Relaxed structures from a DFT study of NF3 adsorbed on bare Ge(100), with buckled dimers (p(2×2))

They can include metastable forms and reference structures, such as a clean host or a free molecule. Learned potentials proposed many of the starting structures, and made any amorphous part.

A slab (F3Ge56H16N), relaxed in r2SCAN+rVV10 with the first 32 atoms held:
76
Lattice="11.3135 0 0 0 11.3135 0 0 0 27" pbc="T T F"
H 3.683 0.842 5.007
H 9.322 0.855 5
H 4.815 1.974 5.007
H 10.459 1.992 5
H 0.855 3.665 5
H 6.498 3.683 5.007
H 1.992 4.802 5
H 7.63 4.815 5.007
H 3.665 6.511 5
H 9.34 6.498 5.007
H 4.802 7.649 5
H 10.472 7.63 5.007
H 0.842 9.34 5.007
H 6.511 9.322 5
H 1.974 10.472 5.007
H 7.649 10.459 5
Ge 2.828 0 5.938
Ge 8.485 0 5.938
Ge 0 2.828 5.938
Ge 5.657 2.828 5.938
Ge 2.828 5.657 5.938
Ge 8.485 5.657 5.938
Ge 0 8.485 5.938
Ge 5.657 8.485 5.938
Ge 1.414 1.414 7.353
Ge 7.071 1.414 7.353
Ge 4.243 4.243 7.353
Ge 9.899 4.243 7.353
Ge 1.414 7.071 7.353
Ge 7.071 7.071 7.353
Ge 4.243 9.899 7.353
Ge 9.899 9.899 7.353
Ge 11.306 0.007 8.761
Ge 8.531 2.782 8.759
Ge 2.781 2.875 8.759
Ge 0.006 5.649 8.759
Ge 5.65 5.663 8.762
Ge 2.875 8.438 8.758
Ge 8.438 8.533 8.76
Ge 5.665 11.307 8.759
Ge 4.219 1.439 10.077
Ge 7.095 4.216 10.082
Ge 9.873 7.093 10.077
Ge 1.439 9.873 10.076
Ge 9.922 1.392 10.264
Ge 1.389 4.266 10.262
Ge 4.266 7.049 10.262
Ge 7.049 9.926 10.263
Ge 2.829 0.001 11.459
Ge 5.655 2.827 11.471
Ge 8.484 5.657 11.468
Ge 11.311 8.484 11.461
Ge 8.485 0.003 11.724
Ge 11.311 2.829 11.722
Ge 2.825 5.658 11.717
Ge 5.656 8.49 11.717
Ge 1.569 1.442 13.048
Ge 7.104 1.569 13.068
Ge 4.202 4.092 13.057
Ge 9.748 4.216 13.063
Ge 7.222 7.111 13.055
Ge 1.447 7.227 13.055
Ge 9.871 9.745 13.05
Ge 4.09 9.873 13.053
Ge 4.962 0.697 13.842
Ge 6.339 4.976 13.829
Ge 10.622 6.357 13.84
Ge 0.699 10.615 13.834
Ge 3.263 2.385 14.668
Ge 8.026 3.295 14.668
Ge 8.929 8.049 14.668
Ge 2.392 8.926 14.67
F 10.807 1.582 16.131
F 9.149 0.227 16.182
F 11.093 10.877 16.793
N 10.219 0.634 16.948

A slab (F3Ge56H16N), relaxed in r2SCAN+rVV10 with the first 32 atoms held:
76
Lattice="11.3135 0 0 0 11.3135 0 0 0 27" pbc="T T F"
H 3.683 0.842 5.007
H 9.322 0.855 5
H 4.815 1.974 5.007
H 10.459 1.992 5
H 0.855 3.665 5
H 6.498 3.683 5.007
H 1.992 4.802 5
H 7.63 4.815 5.007
H 3.665 6.511 5
H 9.34 6.498 5.007
H 4.802 7.649 5
H 10.472 7.63 5.007
H 0.842 9.34 5.007
H 6.511 9.322 5
H 1.974 10.472 5.007
H 7.649 10.459 5
Ge 2.828 0 5.938
Ge 8.485 0 5.938
Ge 0 2.828 5.938
Ge 5.657 2.828 5.938
Ge 2.828 5.657 5.938
Ge 8.485 5.657 5.938
Ge 0 8.485 5.938
Ge 5.657 8.485 5.938
Ge 1.414 1.414 7.353
Ge 7.071 1.414 7.353
Ge 4.243 4.243 7.353
Ge 9.899 4.243 7.353
Ge 1.414 7.071 7.353
Ge 7.071 7.071 7.353
Ge 4.243 9.899 7.353
Ge 9.899 9.899 7.353
Ge 11.307 0.006 8.762
Ge 8.532 2.782 8.758
Ge 2.781 2.876 8.759
Ge 0.007 5.651 8.76
Ge 5.65 5.664 8.762
Ge 2.875 8.439 8.76
Ge 8.438 8.532 8.759
Ge 5.663 11.306 8.759
Ge 4.215 1.436 10.076
Ge 7.095 4.216 10.078
Ge 9.875 7.095 10.078
Ge 1.438 9.873 10.082
Ge 9.923 1.392 10.263
Ge 1.392 4.269 10.262
Ge 4.265 7.049 10.264
Ge 7.046 9.923 10.262
Ge 2.827 0.001 11.468
Ge 5.652 2.825 11.461
Ge 8.484 5.658 11.464
Ge 11.312 8.483 11.469
Ge 8.482 0.001 11.717
Ge 0 2.834 11.718
Ge 2.829 5.659 11.723
Ge 5.656 8.486 11.722
Ge 4.217 4.09 13.05
Ge 1.569 1.458 13.057
Ge 7.103 1.569 13.055
Ge 9.747 4.214 13.057
Ge 7.227 7.105 13.054
Ge 1.446 7.224 13.065
Ge 9.863 9.749 13.056
Ge 4.092 9.872 13.06
Ge 4.964 0.699 13.84
Ge 6.36 4.961 13.833
Ge 10.618 6.353 13.845
Ge 0.685 10.636 13.83
Ge 3.276 2.394 14.671
Ge 8.046 3.268 14.672
Ge 8.925 8.046 14.673
Ge 2.37 8.95 14.66
N 4.406 6.587 16.23
F 3.272 5.812 16.332
F 5.409 5.646 16.522
F 4.369 7.307 17.394

A slab (F3Ge56H16N), relaxed in r2SCAN+rVV10 with the first 32 atoms held:
76
Lattice="11.3135 0 0 0 11.3135 0 0 0 27" pbc="T T F"
H 3.683 0.842 5.007
H 9.322 0.855 5
H 4.815 1.974 5.007
H 10.459 1.992 5
H 0.855 3.665 5
H 6.498 3.683 5.007
H 1.992 4.802 5
H 7.63 4.815 5.007
H 3.665 6.511 5
H 9.34 6.498 5.007
H 4.802 7.649 5
H 10.472 7.63 5.007
H 0.842 9.34 5.007
H 6.511 9.322 5
H 1.974 10.472 5.007
H 7.649 10.459 5
Ge 2.828 0 5.938
Ge 8.485 0 5.938
Ge 0 2.828 5.938
Ge 5.657 2.828 5.938
Ge 2.828 5.657 5.938
Ge 8.485 5.657 5.938
Ge 0 8.485 5.938
Ge 5.657 8.485 5.938
Ge 1.414 1.414 7.353
Ge 7.071 1.414 7.353
Ge 4.243 4.243 7.353
Ge 9.899 4.243 7.353
Ge 1.414 7.071 7.353
Ge 7.071 7.071 7.353
Ge 4.243 9.899 7.353
Ge 9.899 9.899 7.353
Ge 11.31 0.004 8.768
Ge 8.52 2.795 8.759
Ge 2.791 2.867 8.757
Ge 0.01 5.649 8.756
Ge 5.641 5.673 8.762
Ge 2.873 8.441 8.764
Ge 8.446 8.521 8.758
Ge 5.666 11.302 8.755
Ge 4.227 1.429 10.079
Ge 7.085 4.232 10.084
Ge 9.883 7.085 10.083
Ge 1.443 9.872 10.1
Ge 1.403 4.27 10.248
Ge 7.043 9.909 10.248
Ge 9.913 1.402 10.253
Ge 4.259 7.054 10.274
Ge 5.624 2.853 11.45
Ge 2.831 0.011 11.487
Ge 8.456 5.694 11.46
Ge 11.305 8.482 11.485
Ge 0.018 2.823 11.694
Ge 2.82 5.65 11.728
Ge 5.663 8.491 11.73
Ge 8.493 11.292 11.69
Ge 7 1.458 12.99
Ge 4.21 4.079 13.04
Ge 9.848 4.311 12.999
Ge 1.56 1.456 13.075
Ge 7.228 7.106 13.055
Ge 1.459 7.23 13.08
Ge 4.079 9.846 13.08
Ge 9.86 9.754 13.07
Ge 0.687 10.627 13.841
Ge 4.864 0.691 13.878
Ge 10.613 6.449 13.884
Ge 6.11 5.193 14.109
Ge 7.885 3.418 14.183
Ge 3.233 2.44 14.701
Ge 8.87 8.091 14.709
Ge 2.376 8.933 14.696
F 8.308 2.988 15.829
F 4.751 6.694 15.817
N 5.61 5.558 15.988
F 6.767 6.151 16.545
